Relaxed point defects in SnGeO4 (Cmmm)

Each is one defect in a periodic cell, named by the atoms that it adds and removes. Nearby atoms may have rearranged, and its site needn't be the most stable one. Unless it was free, the lattice is the bulk crystal's, which may come from another functional.

One interstitial F atom (FGe13O52Sn13, charge -1), loosely relaxed in r2SCAN:
79
Lattice="-6.4285 6.5439 3.0433 3.2143 3.2719 9.1299 3.2143 9.8159 0" pbc="T T T"
O -1.871 3.275 1.517
Ge 0.018 3.277 1.498
O -1.366 6.541 1.524
O 1.326 6.503 1.504
Ge 0.035 9.847 1.565
O 1.918 9.932 1.589
O 0.048 2.094 3.019
O -0.012 4.493 3.015
O -3.233 5.35 3.042
Sn 0.009 6.56 3.026
O -3.209 7.756 3.042
O 3.205 7.757 3.033
Sn -3.221 9.833 3.023
O -3.227 11.901 3.031
Sn -0.001 13.103 3.038
O -3.217 14.304 3.049
O 0.011 8.625 3.069
Sn 3.266 9.835 3.066
O -0.007 11.034 3.065
Ge 0.04 3.306 4.513
O 1.925 3.395 4.515
O -1.344 6.528 4.546
O -5.085 6.556 4.55
O -1.871 9.859 4.54
O 1.341 6.549 4.557
Ge -3.219 6.554 4.561
O -4.527 9.813 4.562
Ge -0.001 9.81 4.572
O 1.872 9.821 4.566
Ge -3.23 13.095 4.562
O -1.337 13.087 4.565
O 1.349 13.082 4.554
O 3.423 11.915 5.887
O -0.102 8.585 6.038
O 0.012 4.471 6.062
Sn -0.007 6.518 6.078
O 3.263 7.74 6.052
O -3.224 7.755 6.091
Sn -3.173 9.827 6.073
Sn 3.146 9.853 6.119
O 0.052 10.992 6.113
O -3.194 11.903 6.072
Sn 0.015 13.093 6.078
O -0.031 15.176 6.065
O 1.328 6.499 7.605
O -1.35 6.557 7.604
Ge 3.208 6.573 7.595
O 1.809 9.199 7.612
Ge 0.011 9.733 7.619
O -1.86 9.823 7.615
O 4.512 9.863 7.615
F 2.176 11.331 7.613
Ge 3.191 13.033 7.602
Ge -3.205 13.092 7.604
O -1.324 13.06 7.593
O 5.069 13.08 7.606
O 1.319 13.427 7.6
O -1.875 16.315 7.639
Ge -0.008 16.352 7.617
O 3.219 5.352 9.115
Sn -0.013 6.52 9.133
O 3.273 7.738 9.142
Sn -3.234 9.828 9.124
Sn 3.141 9.853 9.109
O 0.047 10.996 9.108
O -3.215 11.893 9.128
Sn 0.013 13.095 9.119
Sn 6.388 13.104 9.144
O 3.229 14.285 9.146
O -0.003 17.577 9.129
O -0.103 8.585 9.19
O -0.028 15.176 9.162
O 3.433 11.913 9.33
O -1.331 13.07 10.63
O 1.349 13.079 10.647
Ge -0.034 9.815 10.659
O -1.906 9.856 10.663
O 1.861 16.348 10.661
Ge -0.025 16.376 10.653

One interstitial F atom (FGe13O52Sn13, charge +1), loosely relaxed in r2SCAN:
79
Lattice="-6.4285 6.5439 3.0433 3.2143 3.2719 9.1299 3.2143 9.8159 0" pbc="T T T"
O -1.891 3.296 1.537
Ge -0.023 3.285 1.508
O -1.357 6.57 1.518
O 1.339 6.572 1.496
Ge -0.038 9.832 1.512
O 1.864 9.821 1.517
O -3.274 5.412 2.944
O -0.031 2.071 3.038
O 0 4.474 3.029
Sn 0.029 6.54 3.013
O -3.223 7.815 2.981
O 3.215 7.779 3.01
O -0.024 8.612 3.024
Sn -3.239 9.894 3.014
O 0.005 11.019 3.027
O -3.266 11.933 3.036
Sn -0.038 13.132 3.046
Sn 3.145 9.833 3.068
O -3.159 14.348 3.079
Ge -3.089 6.677 4.398
F -5.218 6.893 4.447
O 1.857 3.254 4.546
O -1.309 6.49 4.54
O -4.574 9.799 4.541
O -1.909 9.808 4.538
Ge -0.029 9.788 4.536
Ge -0.024 3.284 4.553
O 1.329 6.575 4.56
Ge 3.195 6.564 4.557
O 1.85 9.793 4.58
O -1.364 12.895 4.556
Ge -3.223 13.095 4.572
O 1.3 13.153 4.563
O -0.637 15.169 5.414
O -3.204 7.709 6.036
O 3.157 11.89 6.048
O -0.037 4.482 6.08
Sn -0.003 6.54 6.097
O 3.225 7.77 6.073
O -0.036 8.588 6.058
Sn -3.242 9.813 6.065
Sn 3.218 9.83 6.084
O -0.01 10.946 6.068
O -3.265 11.899 6.09
Sn -0.014 12.939 6.082
O 0.296 15.017 6.51
O 5.016 13.092 7.512
O -1.323 6.64 7.645
O 1.334 6.572 7.605
Ge 3.196 6.576 7.598
O -1.894 9.806 7.573
Ge -0.012 9.78 7.584
O 1.863 9.806 7.597
O 4.543 9.891 7.617
O 1.315 12.967 7.625
O -1.362 13.092 7.579
Ge 3.158 13.081 7.586
O -1.869 16.385 7.574
Ge 0.014 16.454 7.709
Sn 6.258 13.121 9.036
O 3.149 5.363 9.106
Sn 0.009 6.55 9.141
O 3.209 7.763 9.126
O -0.022 8.624 9.11
Sn 3.186 9.837 9.128
Sn -3.215 9.878 9.092
O -0.047 11.027 9.095
O -3.242 11.922 9.112
O 3.231 11.905 9.13
Sn -0.04 13.123 9.116
O 3.202 14.296 9.109
O -0.02 15.204 9.184
O -0.015 17.622 9.165
Ge -0.037 9.837 10.576
O -1.366 13.099 10.639
O 1.311 13.115 10.629
O -1.934 9.878 10.653
Ge -0.008 16.396 10.678
O 1.862 16.377 10.652

One interstitial F atom (FGe13O52Sn13, atomic moments summing to 0.9 μB), loosely relaxed in r2SCAN:
79
Lattice="-6.4285 6.5439 3.0433 3.2143 3.2719 9.1299 3.2143 9.8159 0" pbc="T T T"
O -1.903 3.205 1.499
Ge -0.021 3.237 1.485
O -1.374 6.315 1.547
O 1.332 6.529 1.508
O 1.823 9.754 1.493
Ge -0.046 9.854 1.641
O -0.005 2.047 2.991
O -0.018 4.456 2.997
Sn -0.017 6.552 3.029
O -3.209 7.741 3.015
O 3.198 7.744 3.023
Sn 3.188 9.8 3.02
Sn -0.022 13.107 3.036
O -3.24 14.285 2.997
O -3.258 5.336 3.056
O -0.013 8.632 3.142
Sn -3.264 9.818 3.056
O 0.015 11.042 3.091
O -3.206 11.893 3.071
Ge 0.002 3.268 4.47
O 1.887 3.307 4.526
O -5.122 6.534 4.536
O 1.336 6.521 4.532
O -1.357 6.57 4.548
O 1.334 13.076 4.53
Ge -3.236 6.549 4.554
O -4.572 9.828 4.568
O -1.883 9.814 4.563
Ge 0.002 9.826 4.613
O 1.884 9.845 4.571
Ge -3.213 13.086 4.553
O -1.341 13.111 4.565
O -0.056 4.528 5.971
Sn 0.001 6.589 6.05
O 3.268 11.926 5.96
O -3.236 7.748 6.072
O 3.161 7.744 6.054
O 0.036 8.629 6.109
Sn -3.207 9.826 6.07
Sn 3.245 9.836 6.073
O -0.006 11.024 6.102
O -3.187 11.895 6.076
Sn 0.025 13.093 6.075
O 0.013 15.159 6.067
Ge 3.272 13.201 7.42
O 1.934 3.601 7.496
O -1.337 6.549 7.582
O 1.333 6.48 7.578
Ge 3.219 6.511 7.555
O 4.566 9.532 7.579
O -1.852 9.785 7.58
Ge 0.022 9.814 7.626
O 1.903 9.866 7.606
O 1.408 13.01 7.584
Ge -3.2 13.098 7.587
O -1.3 13.123 7.6
O -1.879 16.327 7.574
Ge -0.009 16.354 7.586
F 3.917 11.691 8.292
O 3.242 5.321 9.114
Sn -0.007 6.484 9.1
O 3.177 7.681 9.101
O 0.004 8.58 9.103
Sn 3.212 9.707 9.128
Sn -3.176 9.818 9.081
O -0.004 11.002 9.146
O -3.147 11.895 9.064
Sn 0.051 13.078 9.122
Sn 6.388 13.08 9.088
O 3.203 14.169 9.097
O 0.054 15.149 9.077
O -0.065 17.555 9.131
O 2.639 11.638 9.788
O -1.874 9.774 10.632
Ge -0.01 9.774 10.649
O -1.341 13.086 10.621
Ge -0.01 16.318 10.633
O 1.871 16.339 10.627
O 1.284 13.297 10.72

One O vacancy (Ge16O63Sn16), relaxed in HSE06:
95
Lattice="-6.4226 -6.5376 6.066 0 -13.0752 12.132 12.8452 13.0752 0" pbc="T T T"
Sn 0.075 0 0.124
O 4.55 3.246 1.517
O 7.742 6.538 1.517
O 10.955 9.797 1.517
Sn 0.075 0 2.909
O 0 -2.097 3.021
O 3.156 1.185 2.969
O 6.413 4.464 3.038
O 9.623 7.736 3.04
Ge -0.005 -3.269 4.546
O 1.343 0 4.524
O 4.54 3.242 4.542
Ge 9.618 6.538 4.545
O -1.883 -3.296 4.557
Ge 3.195 0 4.554
Ge 6.418 3.268 4.553
O 7.766 6.538 4.576
O -3.266 -5.352 6.13
O 0.01 -4.47 6.062
Sn 3.203 -3.272 6.062
O -0.009 -2.074 6.061
O 3.2 -1.198 6.059
Sn 6.406 0 6.07
O 3.2 1.198 6.059
O 6.408 2.056 6.065
O 6.422 4.441 6.078
O 9.579 5.352 6.13
Ge -3.035 -6.538 7.583
O -1.251 -6.538 7.583
O 1.346 -6.538 7.583
Ge 0.002 -3.265 7.583
O 1.869 -3.26 7.583
O 4.532 -3.26 7.583
Ge 3.188 0 7.583
O 5.065 0 7.583
O 7.763 0 7.583
Ge 6.409 3.248 7.583
O 8.293 3.231 7.583
O 10.973 3.291 7.583
O -3.266 -7.723 9.035
O 0.01 -8.605 9.103
Sn 0.058 -6.538 9.125
O 3.168 -5.331 9.122
O 0.01 -4.47 9.103
Sn 3.203 -3.272 9.103
O 6.408 -2.056 9.1
O 3.2 -1.198 9.106
Sn 6.406 0 9.095
O 9.666 1.193 9.102
O 6.408 2.056 9.1
Sn 9.629 3.252 9.094
O -4.551 -9.788 10.604
O -1.883 -9.779 10.608
Ge -0.005 -9.806 10.619
O -1.356 -6.538 10.588
O 1.349 -6.538 10.65
Ge 3.251 -6.538 10.606
O 1.871 -3.25 10.627
Ge 6.418 -3.268 10.612
O 4.54 -3.242 10.623
O 5.067 0 10.643
O 7.771 0 10.581
Ge 9.674 0 10.625
O -3.254 -11.869 12.109
O 0 -10.978 12.144
Sn 3.206 -9.79 12.138
O -0.014 -8.593 12.131
O 3.243 -7.731 12.129
O 3.243 -5.345 12.129
O 6.413 -4.464 12.127
Sn 3.206 -3.285 12.138
Sn 9.626 -3.265 12.128
O 6.433 -2.067 12.128
O 9.591 -1.207 12.109
Sn 6.481 0 12.106
Ge -3.239 -13.075 13.649
O -1.452 -13.075 13.649
Ge -0.013 -9.786 13.649
O 1.871 -9.768 13.649
Ge 3.22 -6.538 13.649
O 5.095 -6.538 13.649
Ge 6.424 -3.273 13.649
O 8.291 -3.277 13.649
Sn -3.22 -16.34 15.169
O -3.254 -14.282 15.188
O 0 -10.978 15.153
Sn 3.206 -9.79 15.16
O 3.243 -7.731 15.168
Sn 6.41 -6.538 15.194
O 6.413 -4.464 15.17
O -1.294 -13.075 16.61
O -4.551 -16.363 16.693
O 1.871 -9.825 16.671
O 5.129 -6.538 16.753
Sn -0.012 -13.075 18.17
